Relaxed structures: Fm-3m KCl(110) on P63/m Ba4Ta2O9(0001)

5 cells of KCl(110) on 4 of Ba4Ta2O9(0001), with [001] along [11-20]; the film is strained by −2.7% and −4.7% in the plane and +3.5% along its normal. The learned potential PET-MAD placed the film on the substrate, for up to three pairs of terminations. DFT then relaxed up to 6 Å on each side of the interface, with the rest of the substrate held and the rest of the film rigid, and the same atoms of each slab alone.

The interface (48 Ba, 45 Cl, 45 K, 108 O and 24 Ta atoms), relaxed in r2SCAN+rVV10:
270
Lattice="6.0695 0 0 0 21.0252 0 0 0 57.6" pbc="T T F"
Ba 0.036 10.47 6.885
Ba 0.036 20.983 6.885
O 2.014 10.033 8.202
O 2.014 20.545 8.202
O 5.711 1.758 8.37
O 1.551 4.026 8.421
O 2.607 7.179 8.397
O 4.799 9.132 8.364
O 5.711 12.27 8.37
O 1.551 14.538 8.421
O 2.607 17.692 8.397
O 4.799 19.645 8.364
O 4.758 4.54 8.452
O 4.758 15.053 8.452
Ba 0.042 6.808 8.716
Ba 0.042 17.32 8.716
Ba 3.032 1.915 8.843
Ba 3.032 12.427 8.843
Ta 6.051 3.471 9.227
Ta 3.088 8.76 9.205
Ta 6.051 13.984 9.227
Ta 3.088 19.273 9.205
Ba 3.043 5.264 10.543
Ba 3.043 15.777 10.543
O 1.175 2.469 10.734
O 4.607 2.931 10.747
O 0.258 5 10.706
O 4.215 7.766 10.7
O 1.602 8.309 10.67
O 3.35 10.291 10.704
O 1.175 12.982 10.734
O 4.607 13.444 10.747
O 0.258 15.513 10.706
O 4.215 18.278 10.7
O 1.602 18.821 10.67
O 3.35 20.804 10.704
Ba 6.066 0.001 10.801
Ba 6.066 10.513 10.801
Ta 0 3.504 12.197
Ta 3.035 8.761 12.197
Ta 0 14.017 12.197
Ta 3.035 19.273 12.197
Ba 3.035 1.752 12.644
Ba 0 7.008 12.644
Ba 3.035 12.265 12.644
Ba 0 17.521 12.644
O 5.654 1.862 13.041
O 1.63 3.966 13.041
O 4.855 4.685 13.041
O 2.619 7.118 13.041
O 4.665 9.222 13.041
O 1.82 9.941 13.041
O 5.654 12.374 13.041
O 1.63 14.478 13.041
O 4.855 15.198 13.041
O 2.619 17.631 13.041
O 4.665 19.734 13.041
O 1.82 20.454 13.041
Ba 0 0 14.815
Ba 3.035 5.256 14.815
Ba 0 10.513 14.815
Ba 3.035 15.769 14.815
O 4.249 0.571 16.589
O 1.405 1.291 16.589
O 3.45 3.394 16.589
O 1.214 5.827 16.589
O 4.439 6.547 16.589
O 0.415 8.651 16.589
O 4.249 11.084 16.589
O 1.405 11.803 16.589
O 3.45 13.907 16.589
O 1.214 16.34 16.589
O 4.439 17.06 16.589
O 0.415 19.163 16.589
Ba 0 3.504 16.986
Ba 3.035 8.761 16.986
Ba 0 14.017 16.986
Ba 3.035 19.273 16.986
Ta 3.035 1.752 17.433
Ta 0 7.008 17.433
Ta 3.035 12.265 17.433
Ta 0 17.521 17.433
Ba 0 0 18.919
O 2.745 0.235 18.919
O 4.494 2.26 18.919
O 1.866 2.762 18.919
Ba 3.035 5.256 18.919
O 5.779 5.491 18.919
O 1.459 7.516 18.919
O 4.9 8.018 18.919
Ba 0 10.513 18.919
O 2.745 10.747 18.919
O 4.494 12.772 18.919
O 1.866 13.275 18.919
Ba 3.035 15.769 18.919
O 5.779 16.004 18.919
O 1.459 18.029 18.919
O 4.9 18.531 18.919
Ta 3.035 1.752 20.405
Ta 0 7.008 20.405
Ta 3.035 12.265 20.405
Ta 0 17.521 20.405
Ba 0 3.504 20.853
Ba 3.035 8.761 20.853
Ba 0 14.017 20.853
Ba 3.035 19.273 20.853
O 4.249 0.571 21.25
O 1.405 1.291 21.25
O 3.45 3.394 21.25
O 1.214 5.827 21.25
O 4.439 6.547 21.25
O 0.415 8.651 21.25
O 4.249 11.084 21.25
O 1.405 11.803 21.25
O 3.45 13.907 21.25
O 1.214 16.34 21.25
O 4.439 17.06 21.25
O 0.415 19.163 21.25
Ba 0 0 23.024
Ba 3.035 5.256 23.024
Ba 0 10.513 23.024
Ba 3.035 15.769 23.024
O 5.654 1.862 24.798
O 1.63 3.966 24.798
O 4.855 4.685 24.798
O 2.619 7.118 24.798
O 4.665 9.222 24.798
O 1.82 9.941 24.798
O 5.654 12.374 24.798
O 1.63 14.478 24.798
O 4.855 15.198 24.798
O 2.619 17.631 24.798
O 4.665 19.734 24.798
O 1.82 20.454 24.798
Ba 3.035 1.752 25.194
Ba 0 7.008 25.194
Ba 3.035 12.265 25.194
Ba 0 17.521 25.194
Ta 6.063 3.503 25.633
Ta 6.067 14.017 25.636
Ta 3.037 19.272 25.628
Ta 3.031 8.76 25.651
O 1.137 2.51 27.147
O 4.575 2.965 27.091
Ba 3.002 5.288 27.125
O 1.572 8.211 27.103
O 1.175 13.035 27.128
O 4.604 13.54 27.112
O 0.27 15.557 27.105
Ba 3.04 15.75 27.114
O 4.242 18.268 27.109
O 1.613 18.73 27.144
O 3.331 20.782 27.129
O 0.217 5.013 27.153
O 4.213 7.771 27.157
O 3.333 10.259 27.157
Ba 0.006 10.519 27.179
Ba 6.062 21.009 27.177
Ta 5.966 3.491 28.601
Ta 3.014 8.778 28.648
Ta 6.058 14.039 28.601
Ta 3.096 19.238 28.59
Ba 2.955 1.757 29.007
Ba 6.038 7.057 29.061
Ba 3.001 12.24 29.102
Ba 0.072 17.506 29.053
O 2.625 7.062 29.436
O 1.706 9.904 29.356
O 5.644 12.399 29.375
O 1.622 14.599 29.411
O 5.651 1.832 29.468
O 4.609 4.507 29.464
O 4.815 15.198 29.469
O 2.774 17.616 29.544
O 4.688 19.729 29.489
O 1.885 20.364 29.506
O 1.449 4.039 29.554
O 4.544 9.223 29.649
K 0.1 20.912 31.119
Ba 2.852 5.363 31.19
K 0.116 10.836 31.195
Ba 3.076 15.614 31.214
K 3.219 19.421 31.802
K 5.605 2.942 31.9
Cl 5.906 5.827 32.102
Cl 2.513 1.77 32.152
Cl 2.14 12.859 32.319
Cl 0.625 17.713 32.284
K 4.393 8.616 32.543
Cl 1.469 8.674 32.728
K 0.968 15.007 34.541
Cl 4.007 15.411 34.454
Cl 4.657 10.822 34.685
K 1.615 10.937 34.746
Cl 4.039 19.555 34.703
Cl 3.84 6.542 34.812
Cl 5.02 2.516 34.856
K 0.848 6.722 34.919
K 0.995 19.263 34.932
K 1.968 2.51 35.041
K 4.32 13.056 36.873
K 4.119 17.228 36.945
K 4.249 8.81 37.007
Cl 1.287 13.079 36.974
Cl 1.085 17.143 37
Cl 1.406 0.361 37.089
K 4.448 0.418 37.078
Cl 1.361 4.604 37.122
K 4.403 4.619 37.086
Cl 1.221 8.839 37.084
K 1.266 2.506 39.316
Cl 4.301 2.506 39.316
K 1.266 6.711 39.316
Cl 4.301 6.711 39.316
K 1.266 10.916 39.316
Cl 4.301 10.916 39.316
K 1.266 15.121 39.316
Cl 4.301 15.121 39.316
K 1.266 19.327 39.316
Cl 4.301 19.327 39.316
Cl 1.266 0.404 41.6
K 4.301 0.404 41.6
Cl 1.266 4.609 41.6
K 4.301 4.609 41.6
Cl 1.266 8.814 41.6
K 4.301 8.814 41.6
Cl 1.266 13.019 41.6
K 4.301 13.019 41.6
Cl 1.266 17.224 41.6
K 4.301 17.224 41.6
K 1.266 2.506 43.884
Cl 4.301 2.506 43.884
K 1.266 6.711 43.884
Cl 4.301 6.711 43.884
K 1.266 10.916 43.884
Cl 4.301 10.916 43.884
K 1.266 15.121 43.884
Cl 4.301 15.121 43.884
K 1.266 19.327 43.884
Cl 4.301 19.327 43.884
Cl 1.266 0.404 46.168
K 4.301 0.404 46.168
Cl 1.266 4.609 46.168
K 4.301 4.609 46.168
Cl 1.266 8.814 46.168
K 4.301 8.814 46.168
Cl 1.266 13.019 46.168
K 4.301 13.019 46.168
Cl 1.266 17.224 46.168
K 4.301 17.224 46.168
K 1.269 2.509 48.478
Cl 4.305 2.506 48.468
K 1.269 6.714 48.478
Cl 4.305 6.711 48.468
K 1.269 10.919 48.478
Cl 4.305 10.916 48.468
K 1.269 15.124 48.478
Cl 4.305 15.121 48.468
K 1.269 19.329 48.478
Cl 4.305 19.326 48.468
Cl 1.264 0.408 50.712
K 4.297 0.399 50.658
Cl 1.264 4.613 50.712
K 4.297 4.604 50.658
Cl 1.264 8.818 50.712
K 4.297 8.809 50.658
Cl 1.264 13.023 50.712
K 4.297 13.014 50.658
Cl 1.264 17.228 50.712
K 4.297 17.219 50.658

The strained slab of Fm-3m KCl(110) alone (45 Cl and 45 K atoms), relaxed in r2SCAN+rVV10:
90
Lattice="6.0695 0 0 0 21.0252 0 0 0 32" pbc="T T F"
Cl 1.27 0.407 6.891
Cl 1.251 4.606 6.892
Cl 1.267 8.814 6.889
Cl 1.26 13.021 6.893
Cl 1.271 17.226 6.889
K 4.301 0.4 6.96
K 4.285 4.598 6.962
K 4.3 8.806 6.96
K 4.294 13.013 6.961
K 4.306 17.216 6.96
K 1.262 2.505 9.126
K 1.26 6.712 9.12
K 1.268 10.918 9.119
K 1.266 15.122 9.119
K 1.271 19.326 9.116
Cl 4.295 2.501 9.162
Cl 4.295 6.708 9.156
Cl 4.301 10.914 9.154
Cl 4.3 15.118 9.157
Cl 4.305 19.323 9.153
Cl 1.26 0.403 11.436
Cl 1.269 4.612 11.434
Cl 1.264 8.819 11.432
Cl 1.27 13.02 11.434
Cl 1.27 17.225 11.431
K 4.297 0.399 11.452
K 4.305 4.607 11.453
K 4.3 8.811 11.45
K 4.306 13.014 11.452
K 4.306 17.221 11.451
K 1.269 2.506 13.716
Cl 4.304 2.506 13.716
K 1.269 6.71 13.716
Cl 4.304 6.71 13.716
K 1.269 10.916 13.716
Cl 4.304 10.916 13.716
K 1.269 15.121 13.716
Cl 4.304 15.121 13.716
K 1.269 19.326 13.716
Cl 4.304 19.326 13.716
Cl 1.269 0.403 16
K 4.304 0.403 16
Cl 1.269 4.608 16
K 4.304 4.608 16
Cl 1.269 8.813 16
K 4.304 8.813 16
Cl 1.269 13.018 16
K 4.304 13.018 16
Cl 1.269 17.223 16
K 4.304 17.223 16
K 1.269 2.506 18.284
Cl 4.304 2.506 18.284
K 1.269 6.71 18.284
Cl 4.304 6.71 18.284
K 1.269 10.916 18.284
Cl 4.304 10.916 18.284
K 1.269 15.121 18.284
Cl 4.304 15.121 18.284
K 1.269 19.326 18.284
Cl 4.304 19.326 18.284
Cl 1.269 0.403 20.567
K 4.304 0.403 20.567
Cl 1.269 4.608 20.567
K 4.304 4.608 20.567
Cl 1.269 8.813 20.567
K 4.304 8.813 20.567
Cl 1.269 13.018 20.567
K 4.304 13.018 20.567
Cl 1.269 17.223 20.567
K 4.304 17.223 20.567
K 1.272 2.508 22.877
Cl 4.308 2.505 22.867
K 1.272 6.713 22.877
Cl 4.308 6.71 22.867
K 1.272 10.918 22.877
Cl 4.308 10.915 22.867
K 1.272 15.123 22.877
Cl 4.308 15.12 22.867
K 1.272 19.328 22.877
Cl 4.308 19.325 22.867
Cl 1.267 0.407 25.111
K 4.3 0.398 25.058
Cl 1.267 4.612 25.111
K 4.3 4.603 25.058
Cl 1.267 8.817 25.111
K 4.3 8.808 25.058
Cl 1.267 13.022 25.111
K 4.3 13.013 25.058
Cl 1.267 17.227 25.111
K 4.3 17.218 25.058
